Relaxed structures: Im-3m Na(110) on P6422 TaSi2(0001)

8 cells of Na(110) on 5 of TaSi2(0001), with [001] along [1-100]; the film is strained by +0.7% and −1.3% in the plane and +0.7% along its normal. The learned potential PET-MAD placed the film on the substrate, for up to three pairs of terminations. DFT then relaxed up to 6 Å on each side of the interface, with the rest of the substrate held and the rest of the film rigid, and the same atoms of each slab alone.

The interface (Na32Si60Ta30), relaxed in r2SCAN+rVV10:
122
Lattice="0 8.2571 0 -11.918 -4.1285 0 0 0 35.84" pbc="T T F"
Si -8.379 -0.725 6.659
Si -3.612 -0.725 6.659
Si -10.694 0.728 6.658
Si -5.927 0.728 6.658
Si -1.16 0.728 6.658
Si -10.762 3.403 6.659
Si -5.995 3.403 6.659
Si -1.228 3.403 6.659
Si -8.311 4.857 6.658
Si -3.544 4.857 6.658
Ta -10.725 -2.064 6.766
Ta -5.958 -2.064 6.766
Ta -8.341 2.064 6.766
Ta -3.574 2.064 6.766
Ta -1.191 6.193 6.766
Si -9.531 -1.311 8.862
Si -4.764 -1.311 8.862
Ta -7.152 0 8.859
Ta -2.385 0 8.859
Si -9.536 1.307 8.862
Si -4.768 1.307 8.862
Si -0.001 1.307 8.862
Si -11.915 2.818 8.862
Si -7.148 2.818 8.862
Si -2.38 2.818 8.862
Ta -9.536 4.128 8.859
Ta -4.768 4.128 8.859
Ta -0.001 4.128 8.859
Si -7.152 5.436 8.862
Si -2.385 5.436 8.862
Si -10.778 -3.463 11.029
Ta -8.343 -2.064 11.025
Si -10.675 -0.662 11.027
Si -5.908 -0.662 11.027
Si -8.395 0.665 11.029
Si -3.627 0.665 11.029
Ta -10.726 2.064 11.025
Ta -5.959 2.064 11.025
Ta -1.192 2.064 11.025
Si -8.292 3.466 11.027
Si -3.525 3.466 11.027
Si -6.011 4.794 11.029
Si -1.244 4.794 11.029
Ta -3.576 6.193 11.025
Si -1.141 7.595 11.027
Ta -10.742 -2.066 13.198
Ta -5.956 -2.064 13.208
Si -8.403 -0.661 13.193
Si -3.608 -0.653 13.249
Si -10.666 0.663 13.197
Si -5.881 0.671 13.22
Ta -8.328 2.067 13.198
Ta -3.576 2.066 13.241
Si -10.79 3.47 13.22
Si -1.27 3.459 13.221
Si -8.281 4.787 13.218
Si -3.542 4.785 13.247
Ta -1.195 6.196 13.209
Si -1.158 0.667 13.259
Si -5.995 3.463 13.258
Ta -11.903 0 15.349
Ta -7.168 -0.001 15.344
Si -11.892 -2.835 15.434
Si -9.513 -1.304 15.358
Si -4.781 -1.3 15.395
Si -9.554 1.305 15.366
Si -7.177 2.834 15.434
Ta -9.534 4.13 15.384
Si -7.14 5.391 15.403
Si -2.376 5.438 15.39
Si -0.012 6.995 15.411
Ta -2.399 0.011 15.528
Si -4.77 1.329 15.475
Si -2.388 2.801 15.478
Ta -4.754 4.123 15.521
Ta -8.313 -2.044 17.457
Si -5.994 -0.857 17.502
Si -10.603 -0.744 17.524
Si -8.445 0.747 17.533
Ta -10.765 2.029 17.47
Ta -6.093 1.972 17.547
Ta -1.041 2.183 17.544
Si -1.185 4.992 17.494
Ta -3.578 6.198 17.486
Si -10.618 -3.43 17.737
Si -8.476 3.437 17.77
Si -3.227 3.605 17.837
Si -3.957 0.51 17.859
Si -5.952 4.739 17.898
Si -1.155 7.675 17.896
Na -10.905 -1.185 20.331
Na -5.276 -1.026 20.279
Na -2.336 0.917 20.343
Na -8.164 1.279 20.325
Na -1.868 5.242 20.27
Na -4.804 3.267 20.356
Na -11.15 3.502 20.365
Na -7.878 4.827 20.368
Na -8.07 -1.041 23.315
Na -11.013 1.128 23.317
Na -5.108 1.09 23.383
Na -2.058 3.125 23.379
Na -5.048 5.219 23.448
Na -2.116 7.252 23.448
Na -11.042 -3.056 23.512
Na -8.043 3.143 23.516
Na -11.033 -0.988 26.455
Na -5.074 -0.988 26.455
Na -8.053 1.076 26.455
Na -2.094 1.076 26.455
Na -11.033 3.14 26.455
Na -5.074 3.14 26.455
Na -8.053 5.205 26.455
Na -2.094 5.205 26.455
Na -11.033 -3.048 29.433
Na -8.053 -0.984 29.433
Na -11.033 1.08 29.433
Na -5.074 1.08 29.433
Na -8.053 3.144 29.433
Na -2.094 3.144 29.433
Na -5.074 5.209 29.433
Na -2.094 7.273 29.433

The strained slab of Im-3m Na(110) alone (Na32), relaxed in r2SCAN+rVV10:
32
Lattice="0 8.2571 0 -11.918 -4.1285 0 0 0 22.4" pbc="T T F"
Na -11.037 -0.966 6.733
Na -5.078 -0.966 6.733
Na -8.057 1.098 6.733
Na -2.098 1.099 6.733
Na -11.037 3.163 6.733
Na -5.078 3.163 6.733
Na -8.057 5.227 6.733
Na -2.098 5.227 6.733
Na -11.037 -3.03 9.713
Na -8.057 -0.966 9.713
Na -11.037 1.098 9.713
Na -5.078 1.099 9.713
Na -8.057 3.163 9.713
Na -2.098 3.163 9.713
Na -5.078 5.227 9.713
Na -2.098 7.291 9.713
Na -11.036 -0.971 12.69
Na -5.077 -0.971 12.69
Na -8.056 1.093 12.69
Na -2.097 1.093 12.69
Na -11.036 3.157 12.69
Na -5.077 3.157 12.69
Na -8.056 5.222 12.69
Na -2.097 5.222 12.69
Na -11.036 -3.031 15.667
Na -8.056 -0.967 15.667
Na -11.036 1.097 15.667
Na -5.077 1.097 15.667
Na -8.056 3.161 15.667
Na -2.097 3.161 15.667
Na -5.077 5.226 15.667
Na -2.097 7.29 15.667
